Relaxed structures from a DFT study of an O vacancy near the interface of amorphous SiO2 on amorphous InGaZnO4

They can include metastable forms and reference structures, such as a clean host or a free molecule. Learned potentials proposed many of the starting structures, and made any amorphous part.

A periodic cell (Ga40In40O299Si70Zn40, charge +1, net moment 1 μB), relaxed in HSE06:
489
Lattice="11 11 0 -11 11 0 0 0 26.3236" pbc="T T T"
O -6.306 10.294 0.05
O -4.141 4.575 0.072
O 7.588 9.977 0.12
Si -1.727 10.12 0.096
Si 9.279 10.131 0.126
O -3.419 9.991 0.168
O -1.305 11.594 0.42
O -4.355 12.902 0.369
O 6.647 12.91 0.405
O 1.544 7.475 0.505
O -6.419 14.777 0.524
O 1.547 18.445 0.528
Zn 0.417 5.789 0.627
O 9.656 11.589 0.56
Zn -2.213 13.205 0.552
Zn 8.761 13.207 0.627
O 4.601 14.806 0.554
Zn 0.384 16.791 0.561
Ga -4.78 11.164 0.718
Ga 6.239 11.155 0.693
O 2.161 13.48 0.702
O 2.095 2.402 0.791
O 2.133 10.433 0.8
In 5.37 5.809 0.921
O -8.942 10.352 0.851
O -1.524 17.077 0.897
In -5.624 5.835 0.955
O -1.485 6.083 0.994
O 6.681 7.431 1.023
O -4.373 7.496 1.109
O -1.025 20.054 1.141
O -1.031 9.077 1.153
In -2.402 7.638 1.866
Ga 0.93 8.72 1.907
In -2.378 18.605 1.867
Ga 0.94 19.726 1.895
Zn 2.977 3.833 1.979
Zn 2.975 14.873 1.961
O -1.968 3.256 2.219
O 1.044 4.713 2.205
In 1.888 11.999 2.185
O -1.981 14.24 2.163
O 1.014 15.723 2.162
In -9.136 11.948 2.259
O -4.981 10.79 2.481
O 6.023 10.763 2.45
O 4.308 5.4 2.671
Zn -6.398 9.378 2.746
Zn 4.594 9.383 2.747
O 4.303 16.411 2.694
O 2.707 8.461 2.84
Ga -0.337 14.598 2.85
Ga -0.317 3.594 2.895
O -8.3 8.446 2.861
O -0.03 7.487 3.077
O 0.736 10.252 3.106
O -0.062 18.476 3.058
O -5.029 13.831 3.184
O 5.978 13.835 3.193
O 0.72 21.229 3.158
O 3.489 10.939 3.339
O 0.412 12.995 3.287
O 0.426 1.998 3.364
O -7.517 10.915 3.367
O 3.098 13.533 3.425
O -7.886 13.514 3.458
Zn -3.164 13.491 3.453
Zn 7.843 13.506 3.507
O 8.148 8.555 3.634
O -2.848 8.564 3.655
Zn 3.646 6.982 3.752
Zn 7.393 10.307 3.841
Ga -5.46 15.502 3.799
Ga 5.537 15.505 3.807
Zn 3.65 17.985 3.783
O -4.003 5.612 3.935
Zn 0.791 5.906 3.911
Zn -3.61 10.311 3.856
O -3.998 16.606 3.909
Zn 0.79 16.901 3.871
In -5.994 12.201 4.021
In 5.015 12.198 4.005
Ga -8.782 9.819 4.185
Ga 2.218 9.856 4.16
O -2.466 11.85 4.239
O -5.872 8.21 4.279
O 5.127 8.198 4.262
O 8.532 11.84 4.26
O -0.642 4.529 4.517
O -0.658 15.521 4.484
In -0.383 11.624 4.643
In -0.386 0.607 4.684
Zn 6.829 7.394 4.841
In -1.052 8.17 4.764
In -1.061 19.16 4.762
O 2.408 6.133 4.947
Zn -4.167 7.4 4.862
O 2.387 17.124 4.942
O 6.134 10.876 5.248
Ga -8.466 13.192 5.188
Ga 2.539 13.202 5.161
O -4.857 10.891 5.268
In -2.592 4.953 5.377
O -9.278 11.544 5.418
O 1.719 11.557 5.382
In -2.599 15.948 5.365
O -6.249 15.575 5.461
O 4.744 15.577 5.466
O -3.718 14.178 5.593
O 7.294 14.176 5.592
O -8.378 8.996 5.735
O 2.623 9.016 5.707
O -0.457 9.845 5.706
O -0.474 20.823 5.729
O -2.409 6.964 5.821
O -2.431 17.961 5.809
O -6.766 12.872 5.914
O 4.234 12.875 5.889
Zn -5.95 9.315 5.987
Zn 5.042 9.307 5.97
O 0.185 7.03 6.103
O 0.166 18.019 6.109
O 1.849 14.552 6.249
O -0.906 1.865 6.322
O 1.858 3.556 6.27
Zn -0.138 3.657 6.348
Ga 3.142 4.974 6.296
O -0.904 12.868 6.299
Zn -0.142 14.662 6.318
Ga 3.126 15.968 6.291
In -3.082 12.267 6.356
In 7.921 12.262 6.369
Ga 1.891 7.529 6.522
Ga 1.867 18.517 6.536
Ga -5.36 14.532 6.749
Ga 5.637 14.536 6.748
O -4.769 7.955 6.967
O 6.214 7.954 6.965
In 1.984 10.49 7.244
O -1.561 4.798 7.291
In -9.005 10.48 7.273
O -1.564 15.794 7.28
O -2.832 10.524 7.443
O 2.996 6.383 7.453
Ga -0.989 6.637 7.505
O 8.163 10.52 7.456
O 2.972 17.366 7.456
Ga -0.995 17.626 7.518
Zn -0.968 9.836 7.582
O -6.758 10.153 7.575
O 4.24 10.158 7.557
Ga -6.505 11.975 7.648
Ga 4.488 11.981 7.625
O -4.882 12.846 7.608
O 6.115 12.845 7.595
Zn -0.97 20.822 7.606
O -4.418 4.914 7.687
O -4.423 15.916 7.693
Ga -3.474 8.861 7.889
Ga 7.515 8.854 7.882
O -7.017 14.891 7.904
O 3.979 14.882 7.902
O 1.597 8.628 8.187
O -8.264 12.256 8.194
O 2.731 12.259 8.164
O 1.578 19.617 8.2
O -1.784 8.136 8.255
Zn -0.646 12.662 8.329
O -1.801 19.122 8.261
Zn -0.65 1.653 8.35
Zn -5.291 6.632 8.399
Zn 5.7 6.632 8.398
O 0.304 10.984 8.441
O -2.523 13.236 8.442
O 8.47 13.23 8.449
Ga 2.384 3.017 8.46
O -10.698 10.977 8.457
Ga 2.383 14.012 8.467
Ga -3.039 4.034 8.603
Ga -3.036 15.037 8.6
O 0.551 3.255 8.738
O 0.554 14.255 8.746
O 0.364 6.17 8.782
O 0.356 17.166 8.795
In 2.298 6.968 9.403
Ga -4.201 12.497 9.402
Ga 6.791 12.491 9.396
In 2.296 17.963 9.41
O -6.643 7.636 9.504
O 4.357 7.644 9.519
O -4.151 9.134 9.595
O 6.834 9.128 9.589
Ga -0.216 4.684 9.651
In -6.249 9.619 9.712
In 4.74 9.632 9.678
O -5.973 11.717 9.682
O 5.017 11.724 9.668
Ga -0.214 15.678 9.668
Zn -6.178 15.084 9.825
Zn 4.817 15.082 9.821
O -2.048 4.876 9.934
O -4.38 14.314 9.935
O 6.612 14.308 9.93
O -2.048 15.88 9.935
Zn 0.923 9.641 9.977
Zn 0.918 20.632 9.995
O -7.887 14.018 10.254
O 3.114 14.008 10.258
O -4.685 6.146 10.434
O -4.682 17.154 10.444
O 3.51 5.559 10.58
O 3.507 16.554 10.575
O -8.137 10.117 10.748
O 2.87 10.118 10.753
O -3.331 11.738 10.831
O 7.653 11.724 10.827
In -2.651 9.713 10.883
In 8.334 9.7 10.877
O -0.687 10.347 10.856
O 10.299 10.331 10.861
In -7.833 12.116 10.998
In 3.176 12.115 11.02
O 1.396 7.991 11.091
O 1.402 18.986 11.107
Ga -3.054 5.833 11.22
Ga -3.049 16.838 11.224
O 0.543 4.963 11.315
Ga -6.202 6.73 11.318
Ga 4.796 6.737 11.32
O 0.547 15.963 11.332
O -1.221 2.483 11.441
Zn 2.377 4.284 11.526
O -1.211 13.498 11.454
Zn 2.382 15.279 11.532
O -1.999 7.258 11.673
O -1.988 18.254 11.692
In -3.239 13.668 11.805
In 7.751 13.653 11.798
Ga -0.401 0.876 11.855
Ga -0.391 11.887 11.857
O 1.297 1.564 11.989
O 1.308 12.569 12.005
O -6.233 8.482 12.064
O 4.752 8.465 12.112
In 0.135 6.896 12.334
O -5.242 13.514 12.371
O 5.74 13.493 12.363
In 0.152 17.893 12.36
Zn -0.424 3.825 12.603
O -3.376 4.621 12.574
Zn -0.413 14.827 12.628
O -3.375 15.637 12.589
In -8.28 8.901 12.726
In 2.703 8.894 12.719
O -3.411 9.496 12.797
O 7.571 9.46 12.79
O 4.599 5.711 13.094
O 3.638 12.132 13.092
O -7.357 12.154 13.066
O 4.598 16.701 13.075
O 2.21 6.85 13.381
O -1.031 11.036 13.428
O 9.953 11.02 13.428
O 2.222 17.847 13.396
O 2.485 4.169 13.46
Zn -2.472 7.911 13.515
Ga -5.223 9.204 13.522
O 2.493 15.161 13.465
Zn -2.458 18.915 13.528
O -0.731 5.482 13.645
Ga 5.774 9.18 13.551
Si 5.153 12.531 13.555
Si -5.849 12.553 13.553
O -0.577 8.373 13.691
O -5.044 11.142 13.678
O 5.949 11.112 13.656
Zn -3.061 11.209 13.734
Zn 7.933 11.183 13.722
O -0.737 16.484 13.665
O -0.57 19.367 13.726
O -9.601 10.115 13.753
O 1.406 10.099 13.782
Si 3.142 5.621 13.891
In -5.001 15.238 13.907
In 5.995 15.22 13.896
Si 3.155 16.613 13.9
In 1.931 2.058 13.98
O -2.73 13.096 14.019
In 1.939 13.061 14.004
O 8.254 13.075 14
O -0.116 2.678 14.139
Si -0.136 9.855 14.153
O -0.097 13.685 14.165
Si -0.128 20.86 14.156
O -4.303 7.782 14.402
O 6.754 7.845 14.53
O -6.882 9.218 14.519
O 4.128 9.143 14.594
O 5.191 13.525 14.8
O -5.843 13.558 14.793
Si -1.508 2.537 14.961
Si -1.489 13.532 14.988
Si -1.224 5.439 15.178
Si -1.18 16.429 15.213
O -2.314 6.635 15.406
O -1.896 4.013 15.518
O -4.623 5.324 15.517
O 3.426 5.656 15.491
O -4.626 16.355 15.537
O 3.462 16.623 15.488
O -2.271 17.619 15.484
Si -3.958 6.743 15.614
O -1.857 15.008 15.566
O -0.624 9.991 15.71
Si -3.901 17.737 15.672
O -0.576 21.023 15.723
O -8.844 13.01 15.947
O 2.17 12.966 15.972
O 0.049 5.664 16.133
Si -6.906 9.69 16.081
Si 4.117 9.708 16.111
O 0.119 16.669 16.123
O -1.245 1.55 16.212
O 5.397 10.682 16.226
O -1.228 12.52 16.217
O -5.594 10.606 16.295
O 7.938 10.774 16.42
O -8.223 10.508 16.505
O -3.078 10.781 16.504
O 2.787 10.472 16.569
Si 9.547 11.012 16.639
Si -1.466 10.986 16.658
Si 3.579 5.119 17.004
O -4.296 7.416 17.04
Si 3.649 16.121 17.018
O -6.734 8.458 17.098
Si -8.511 11.993 17.115
O 4.438 14.732 17.088
O -6.6 14.761 17.088
O 6.767 7.343 17.163
Si 6.56 11.196 17.18
Si 2.518 11.979 17.156
O 4.414 8.58 17.251
Si -4.468 11.198 17.261
O -4.683 12.797 17.415
O 6.372 12.765 17.476
Si 0.559 5.497 17.635
Si 0.634 16.519 17.63
O 2.1 5.004 17.652
O 2.155 15.982 17.652
Si 5.338 7.449 17.864
Si -5.684 7.506 17.867
Si -6.041 13.525 17.939
O 4.453 6.137 17.959
O -7.216 12.426 18.008
O 3.841 12.399 18.016
Si 5 13.522 17.961
O 4.523 17.112 17.958
O -1.016 10.733 18.179
O 9.916 10.771 18.183
O -9.737 11.928 18.163
O 1.325 11.918 18.239
O 0.46 6.966 18.317
O 0.561 17.999 18.292
O -0.382 4.489 18.476
O -0.357 15.537 18.458
O 6.515 10.364 18.595
O -4.518 10.556 18.743
Si -0.049 0.692 19.035
Si -0.043 11.707 19.032
O -0.894 13.063 19.228
O -0.872 2.046 19.345
O -5.217 8.086 19.316
O -5.674 14.09 19.422
O 5.376 14.072 19.441
O 5.805 7.942 19.511
O 2.504 8.091 19.546
O 2.594 19.098 19.602
Si 1.046 7.391 19.738
Si -0.622 14.563 19.712
Si 1.154 18.373 19.733
Si -0.587 3.559 19.779
Si -5.122 9.61 19.894
Si 5.835 9.715 19.859
O 4.266 9.965 20.07
O -6.656 9.947 20.301
O 3.212 4.306 20.435
O -10.646 10.998 20.419
O 3.146 15.008 20.449
O 0.107 8.456 20.496
O 0.298 11.076 20.473
O 0.179 19.38 20.542
Si -6.232 14.989 20.613
O -1.873 15.082 20.62
O -5.516 16.465 20.594
O 1.346 17.01 20.561
O 0.77 3.536 20.653
O -1.803 4.116 20.71
O 1.245 6.095 20.668
Si 3.271 8.866 20.733
O 0.676 14.497 20.66
Si 4.723 14.841 20.682
Si -7.652 8.809 20.851
O 5.304 16.341 20.88
Si 5.544 6.997 20.978
Si 1.805 4.658 21.119
Si 1.785 15.561 21.086
O 6.604 9.943 21.217
O -4.29 9.796 21.255
Si 0.586 9.762 21.335
Si 0.655 20.721 21.335
O 4.213 7.747 21.503
O -6.932 7.641 21.722
O -8.783 9.561 21.722
O 2.183 9.581 21.666
O 6.785 7.2 21.941
O 4.976 13.985 22.029
O -5.973 14.257 22.021
Si -5.976 6.392 22.074
Si -2.156 14.978 22.205
Si -2.147 3.99 22.281
O -4.529 6.969 22.455
O -3.433 14.057 22.515
O 7.549 14.077 22.515
O 1.957 4.698 22.712
O -0.178 9.853 22.728
O 1.913 15.704 22.68
O -0.118 20.903 22.718
O -2.123 8.09 22.839
Si -4.269 10.434 22.759
Si 6.762 10.42 22.792
O -4.957 11.912 22.775
O -2.449 16.457 22.843
O -1.943 19.057 22.921
O -0.842 3.417 23.04
O -2.425 5.448 22.984
O 8.357 10.599 22.992
O 6.114 11.878 22.992
Si -4.884 13.506 22.959
Si 6.132 13.486 23.028
O -0.841 14.452 22.969
O -2.683 10.666 23.064
Si -3.076 17.937 23.054
Si -3.132 6.901 23.215
O 4.358 16.55 23.315
Si -1.594 9.529 23.4
Si 9.498 9.543 23.412
O 6.127 9.33 23.758
O -4.923 9.466 23.852
Si 2.916 16.03 23.884
Si 2.895 4.932 23.999
O -5.255 13.926 24.48
O 5.798 13.993 24.524
Si -0.509 3.409 24.629
Si -0.477 14.483 24.551
O -3.586 17.862 24.599
O 2.394 6.327 24.705
O 2.356 17.296 24.736
O -3.412 6.932 24.821
O 0.681 13.395 24.836
O 2.956 14.655 24.752
O 0.556 2.236 24.943
O 2.75 3.576 24.874
O 2.8 9.071 25.047
O -1.346 9.478 24.981
O -1.278 20.59 24.991
O -8.215 9.036 25.077
O -8.155 11.833 25.142
O 2.911 11.901 25.066
O -0.169 15.978 25.125
O -0.131 4.879 25.229
O -1.976 3.198 25.326
O -1.925 14.223 25.275
Si 2.203 13.354 25.407
Si 2.08 2.24 25.505
In 6.16 8.444 25.575
In -4.832 8.469 25.607
In -2.387 16.314 25.563
In -2.333 5.288 25.67
Si 2.74 7.569 25.696
Si 2.734 18.531 25.711
Si -7.914 10.409 25.918
Si 3.13 10.47 25.852
Si -5.111 14.228 26.064
Si 5.917 14.257 26.115
O -6.702 7.272 26.167
O 4.295 7.297 26.177
O 4.747 10.318 26.262
O -4.174 15.558 26.299

A periodic cell (Ga40In40O299Si70Zn40), relaxed in HSE06:
489
Lattice="11 11 0 -11 11 0 0 0 26.3236" pbc="T T T"
Si 9.308 10.057 0.047
O 4.758 10.352 0.045
O -4.098 15.563 0.042
Si -1.667 10.074 0.077
O -3.356 9.967 0.18
O 7.621 9.975 0.193
O 9.779 11.535 0.271
O -1.216 11.545 0.38
O -4.258 12.903 0.417
O 6.746 12.91 0.41
Zn -2.106 2.139 0.545
O 1.602 7.485 0.48
O 1.562 18.534 0.524
Zn 0.453 5.825 0.574
Zn -2.126 13.139 0.594
O -6.326 14.777 0.569
O 4.664 14.762 0.563
Zn 0.468 16.833 0.61
O 2.221 2.565 0.675
Ga -4.7 11.164 0.719
Ga 6.282 11.179 0.727
O 2.158 13.521 0.72
O -8.809 10.523 0.793
O 2.127 10.458 0.804
In -5.596 5.805 0.914
In 5.418 5.815 0.945
O -1.456 6.054 0.994
O -4.335 7.456 1.112
O -0.973 9.044 1.148
O -1.429 17.048 1.078
O 6.656 7.479 1.166
O -0.999 20.061 1.153
In -2.363 7.612 1.867
Ga 0.961 8.734 1.892
In -2.365 18.625 1.894
Ga 0.931 19.734 1.933
Zn 3.007 3.908 1.972
Zn 3.006 14.883 1.981
O -1.932 3.207 2.143
O 1.055 4.749 2.18
In 1.907 12.017 2.194
In -9.06 12.056 2.167
O -1.932 14.226 2.173
O 1.069 15.749 2.204
O -4.941 10.784 2.477
O 6.059 10.8 2.488
O 4.325 5.421 2.686
Zn -6.381 9.402 2.74
Zn 4.628 9.401 2.73
O 4.326 16.419 2.673
Ga -0.308 3.621 2.843
O -8.27 8.488 2.844
O 2.733 8.477 2.83
Ga -0.3 14.625 2.866
O -0.001 7.501 3.078
O -10.238 10.28 3.098
O 0.756 10.265 3.114
O -0.014 18.512 3.108
O -4.999 13.847 3.196
O 5.997 13.846 3.193
O 0.445 2.013 3.271
O 3.514 10.947 3.346
O 0.445 13.017 3.308
O -7.476 10.961 3.35
O 3.129 13.538 3.437
Zn 7.86 13.494 3.425
O -7.873 13.555 3.428
Zn -3.133 13.508 3.463
O -2.819 8.563 3.641
O 8.175 8.57 3.671
Zn 3.668 7.01 3.763
Ga -5.448 15.514 3.811
Ga 5.553 15.516 3.801
Zn 3.666 18.007 3.753
O -3.982 5.615 3.919
Zn 0.814 5.912 3.888
Zn -3.576 10.31 3.853
Zn 7.418 10.317 3.862
O -3.986 16.618 3.937
Zn 0.804 16.92 3.915
In -5.948 12.209 4.02
In 5.037 12.211 4.019
Ga -8.758 9.885 4.156
Ga 2.241 9.861 4.156
O -2.441 11.855 4.236
O 8.561 11.861 4.229
O -5.851 8.224 4.274
O 5.145 8.23 4.275
O -0.643 4.53 4.479
O -0.64 15.536 4.5
In -0.355 0.64 4.632
In -0.358 11.629 4.649
Zn -4.149 7.406 4.844
In -1.032 8.171 4.765
In -1.041 19.184 4.794
O 2.421 6.148 4.941
Zn 6.845 7.408 4.862
O 2.425 17.154 4.945
Ga -8.434 13.217 5.163
Ga 2.556 13.212 5.169
O -4.821 10.896 5.269
O 6.171 10.905 5.273
In -2.585 4.95 5.369
O -9.261 11.576 5.381
O 1.738 11.567 5.392
In -2.585 15.953 5.384
O -6.241 15.585 5.469
O 4.76 15.586 5.461
O -3.701 14.178 5.599
O 7.293 14.183 5.601
O -8.38 9.033 5.707
O 2.621 9.021 5.708
O -0.457 9.85 5.713
O -0.441 20.867 5.715
O -2.403 6.965 5.809
O -2.402 17.965 5.833
O -6.741 12.888 5.897
O 4.251 12.886 5.902
Zn -5.93 9.322 5.982
Zn 5.068 9.328 5.981
O 0.191 7.024 6.106
O 0.195 18.029 6.113
O 1.865 3.571 6.239
O 1.866 14.572 6.246
O -0.888 1.877 6.293
Zn -0.125 3.67 6.319
Ga 3.144 4.984 6.294
O -0.891 12.872 6.304
Zn -0.126 14.665 6.335
Ga 3.15 15.986 6.294
In -3.068 12.264 6.358
In 7.932 12.273 6.351
Ga 1.892 7.535 6.524
Ga 1.9 18.542 6.521
Ga 5.649 14.536 6.746
Ga -5.354 14.533 6.751
O -4.764 7.959 6.968
O 6.236 7.959 6.967
In -9.009 10.499 7.245
O -1.548 4.798 7.277
In 1.996 10.494 7.251
O -1.547 15.798 7.289
O 8.175 10.528 7.442
O 2.99 6.384 7.456
Ga -0.984 6.634 7.508
O -2.825 10.528 7.458
O 2.995 17.39 7.455
Ga -0.983 17.638 7.514
Zn -0.96 9.836 7.593
O -6.751 10.161 7.561
O 4.246 10.16 7.561
Ga -6.5 11.982 7.645
Ga 4.5 11.982 7.643
O -4.874 12.846 7.606
O 6.125 12.848 7.606
Zn -0.96 20.849 7.593
O -4.415 4.92 7.692
O -4.412 15.917 7.69
Ga -3.471 8.863 7.894
Ga 7.532 8.865 7.889
O -7.013 14.894 7.909
O 3.988 14.898 7.902
O 1.592 8.63 8.188
O -8.262 12.271 8.157
O 2.74 12.269 8.169
O 1.596 19.636 8.188
Zn -0.636 1.672 8.328
O -1.782 8.134 8.253
Zn -0.639 12.664 8.336
O -1.776 19.144 8.256
Zn -5.296 6.64 8.401
Zn 5.706 6.637 8.402
O -10.685 10.997 8.446
O 0.314 10.989 8.446
O -2.517 13.235 8.445
O 8.485 13.237 8.438
Ga 2.395 3.022 8.476
Ga 2.394 14.025 8.467
Ga -3.035 4.035 8.6
Ga -3.036 15.033 8.607
O 0.563 3.267 8.741
O 0.561 14.265 8.737
O 0.361 6.172 8.793
O 0.363 17.174 8.794
In 2.292 6.973 9.409
Ga -4.198 12.488 9.4
Ga 6.802 12.49 9.398
In 2.294 17.978 9.406
O -6.646 7.648 9.511
O 4.354 7.642 9.509
O -4.157 9.128 9.598
O 6.845 9.129 9.593
Ga -0.215 4.686 9.665
In -6.256 9.63 9.706
In 4.746 9.625 9.704
O -5.979 11.722 9.675
O 5.024 11.717 9.673
Ga -0.217 15.687 9.66
Zn -6.175 15.089 9.833
Zn 4.829 15.094 9.825
O -2.05 4.889 9.927
O -4.381 14.306 9.933
O 6.623 14.307 9.931
O -2.051 15.89 9.93
Zn 0.923 9.644 9.991
Zn 0.927 20.648 9.988
O -7.882 14.011 10.266
O 3.121 14.016 10.257
O -4.704 6.137 10.438
O -4.704 17.136 10.44
O 3.493 5.558 10.576
O 3.495 16.562 10.569
O 2.859 10.121 10.745
O -8.14 10.129 10.756
O -0.7 10.343 10.848
O -3.341 11.722 10.832
O 7.667 11.723 10.826
In -2.659 9.692 10.899
In 8.347 9.691 10.893
O 10.307 10.345 10.851
In -7.836 12.122 11.037
In 3.162 12.118 11.009
O 1.39 7.991 11.106
O 1.392 18.995 11.103
Ga -3.065 5.831 11.22
Ga -3.065 16.832 11.222
O 0.536 4.962 11.332
Ga -6.219 6.734 11.324
Ga 4.78 6.731 11.326
O 0.535 15.965 11.326
O -1.221 2.496 11.449
O -1.229 13.497 11.442
Zn 2.373 4.28 11.539
Zn 2.372 15.284 11.525
O -2.014 7.257 11.682
O -2.015 18.263 11.674
In -3.259 13.649 11.813
In 7.75 13.652 11.808
Ga -0.403 0.885 11.859
Ga -0.411 11.887 11.851
O 1.293 1.576 12.017
O 1.289 12.57 11.993
O -6.257 8.475 12.084
O 4.743 8.473 12.082
In 0.132 6.893 12.357
O -5.275 13.487 12.362
O 5.737 13.48 12.356
In 0.133 17.897 12.351
Zn -0.418 3.819 12.632
O -3.397 4.623 12.573
Zn -0.432 14.829 12.62
O -3.398 15.623 12.574
In -8.304 8.904 12.744
In 2.697 8.9 12.743
O -3.435 9.471 12.805
O 7.564 9.475 12.798
O 4.571 5.697 13.083
O -7.381 12.134 13.103
O 3.622 12.128 13.075
O 4.573 16.698 13.075
O 2.196 6.844 13.399
O -1.063 11.027 13.414
O 9.935 11.026 13.417
O 2.197 17.846 13.393
O 2.464 4.157 13.472
Zn -2.492 7.893 13.535
Ga -5.248 9.191 13.543
Ga 5.754 9.186 13.544
O 2.464 15.16 13.456
Zn -2.49 18.897 13.528
Si -5.865 12.537 13.563
Si 5.133 12.531 13.551
O -0.754 5.478 13.66
O -0.598 8.369 13.703
O -5.061 11.125 13.679
O 5.935 11.119 13.686
Zn -3.083 11.186 13.739
Zn 7.915 11.192 13.725
O -0.766 16.488 13.651
O -0.598 19.368 13.7
O -9.631 10.11 13.778
O 1.371 10.109 13.771
Si 3.126 5.609 13.909
In -5.024 15.226 13.9
In 5.973 15.22 13.893
Si 3.127 16.61 13.899
In 1.918 2.051 14.032
O -2.762 13.078 13.997
In 1.918 13.054 13.995
O 8.239 13.082 14.003
O -0.132 13.675 14.15
O -0.131 2.667 14.169
Si -0.164 9.858 14.154
Si -0.167 20.857 14.157
O -4.323 7.788 14.441
O 6.69 7.78 14.431
O -6.916 9.227 14.533
O 4.09 9.203 14.538
O -5.848 13.544 14.796
O 5.138 13.54 14.782
Si -1.53 2.523 14.984
Si -1.527 13.529 14.969
Si -1.238 5.43 15.199
Si -1.239 16.43 15.194
O -2.335 6.624 15.424
O -2.327 17.626 15.444
O -1.908 4.002 15.541
O -4.644 5.316 15.515
O 3.428 5.622 15.497
O -1.918 15.004 15.525
O -4.638 16.318 15.524
O 3.427 16.623 15.486
Si -3.979 6.731 15.64
Si -3.973 17.734 15.643
O -0.659 10.005 15.707
O -0.663 20.997 15.709
O -8.894 12.985 16.008
O 2.131 12.99 15.962
O 0.039 5.661 16.142
Si -6.935 9.696 16.099
Si 4.063 9.676 16.103
O 0.052 16.627 16.127
O -1.294 1.514 16.218
O -1.277 12.529 16.208
O -5.628 10.622 16.3
O 5.379 10.586 16.31
O 2.75 10.497 16.53
O 7.886 10.739 16.542
O -3.115 10.775 16.501
O -8.248 10.503 16.554
Si -1.506 10.996 16.657
Si 9.492 10.979 16.671
Si 3.595 5.108 17.028
Si 3.606 16.101 17.012
O -4.326 7.375 17.076
O 6.663 7.391 17.068
O 4.231 8.443 17.119
O -6.745 8.454 17.096
Si 2.476 11.989 17.141
O -6.607 14.729 17.098
O 4.42 14.732 17.074
Si -8.526 11.986 17.185
Si -4.498 11.195 17.274
Si 6.497 11.165 17.296
O 6.311 12.764 17.443
O -4.69 12.791 17.453
O 2.095 4.954 17.639
Si 0.575 5.498 17.641
O 2.11 15.913 17.625
Si 0.595 16.471 17.623
Si -5.726 7.488 17.884
Si 5.27 7.482 17.892
O 4.462 6.097 17.978
O 3.78 12.414 18.019
Si -6.042 13.529 17.987
Si 4.96 13.516 17.959
O 4.452 17.108 17.962
O -7.213 12.418 18.053
O 9.948 10.725 18.187
O -1.072 10.751 18.181
O 1.264 11.931 18.206
O 0.585 17.967 18.245
O 0.543 6.986 18.285
O -9.718 11.904 18.275
O -0.406 4.52 18.486
O -0.393 15.525 18.496
O -4.556 10.528 18.746
O 6.408 10.516 18.777
Si -0.075 11.699 19.04
Si -0.086 0.682 19.069
O -0.94 2.04 19.269
O 5.734 8.043 19.346
O -5.275 8.074 19.336
O -0.915 13.056 19.292
O 5.33 14.085 19.435
O -5.654 14.107 19.463
O 2.59 19.101 19.587
Si -0.675 3.547 19.746
Si 1.119 7.352 19.734
O 2.576 8.053 19.655
Si 1.155 18.361 19.686
Si -0.665 14.566 19.766
Si -5.161 9.599 19.91
Si 5.834 9.559 19.937
O -6.688 9.956 20.337
O 3.086 3.956 20.436
O 4.314 9.882 20.4
O 0.284 11.013 20.445
O 0.141 19.369 20.432
O 0.137 8.376 20.507
O -10.787 11.008 20.499
O 3.097 14.966 20.489
O 1.353 17.019 20.549
O 1.282 5.978 20.552
O 0.628 3.466 20.685
O -1.905 4.085 20.673
O 0.626 14.523 20.723
Si -6.341 14.816 20.722
Si 4.684 14.84 20.686
O -1.913 15.093 20.675
Si -7.702 8.819 20.859
Si 3.286 8.764 20.932
O 5.218 16.362 20.861
O 5.172 5.323 21.043
Si 1.738 4.536 21.085
Si 1.756 15.575 21.116
Si 0.582 9.71 21.326
O 6.698 9.729 21.281
O -4.308 9.786 21.259
Si 0.555 20.668 21.315
O -6.979 7.662 21.745
O -8.872 9.553 21.697
O 2.138 9.56 21.739
O 3.934 7.596 21.861
O 4.983 14.018 22.04
Si -6.013 6.409 22.066
O -6.086 13.968 22.078
Si -2.178 3.964 22.262
Si 4.745 6.258 22.307
Si -2.228 14.96 22.255
O -4.546 6.953 22.412
O -3.479 13.975 22.49
O 7.563 14.008 22.548
O 1.907 4.71 22.675
O -0.215 9.83 22.701
O 1.891 15.76 22.709
O -0.246 20.643 22.694
O -2.13 8.039 22.817
Si -4.273 10.35 22.79
Si 6.743 10.359 22.788
O -2.34 19.013 22.798
O 6.169 6.778 22.875
O -4.96 11.808 22.93
O 6.069 11.825 22.862
O -0.829 3.468 22.991
O -2.483 5.412 22.969
Si -4.899 13.405 23.016
Si 6.124 13.421 23
O -0.886 14.475 23.013
O -2.587 16.395 22.951
O -2.697 10.6 23.106
O 8.328 10.6 23.077
Si -3.165 6.874 23.197
O 4.352 16.579 23.331
Si -3.288 17.814 23.305
Si 9.339 9.386 23.377
Si -1.596 9.466 23.396
Si 3.04 5.117 23.757
O -4.917 9.328 23.832
O 6.103 9.387 23.883
Si 2.904 16.093 23.906
O -5.166 13.927 24.53
O 5.795 13.873 24.524
Si -0.384 3.521 24.55
O 2.492 6.397 24.629
Si -0.443 14.481 24.572
O 3.08 3.765 24.712
O 2.365 17.383 24.742
O 0.815 2.468 24.782
O -3.42 6.91 24.807
O 0.734 13.401 24.806
O 2.959 14.731 24.797
O -3.33 17.906 24.931
O -1.32 9.392 24.975
O -1.394 20.308 24.962
O -0.094 5.021 25.137
O -8.15 9.128 25.076
O 2.869 9.114 25.07
O 2.974 11.95 25.112
O -7.964 11.983 25.074
O -0.115 15.965 25.189
O -1.799 3.226 25.328
O -1.857 14.196 25.346
Si 2.329 2.454 25.377
Si 2.238 13.396 25.425
In -2.288 5.29 25.638
In -4.804 8.452 25.632
Si 2.803 7.595 25.673
In 6.217 8.454 25.656
In -2.261 16.266 25.738
Si 2.763 18.622 25.713
Si -7.801 10.54 25.857
Si 3.166 10.508 25.886
Si -5.02 14.228 26.112
Si 5.967 14.22 26.09
O -6.691 7.306 26.198
O 4.352 7.294 26.174
O -4.114 4.564 26.304
O -6.201 10.345 26.307
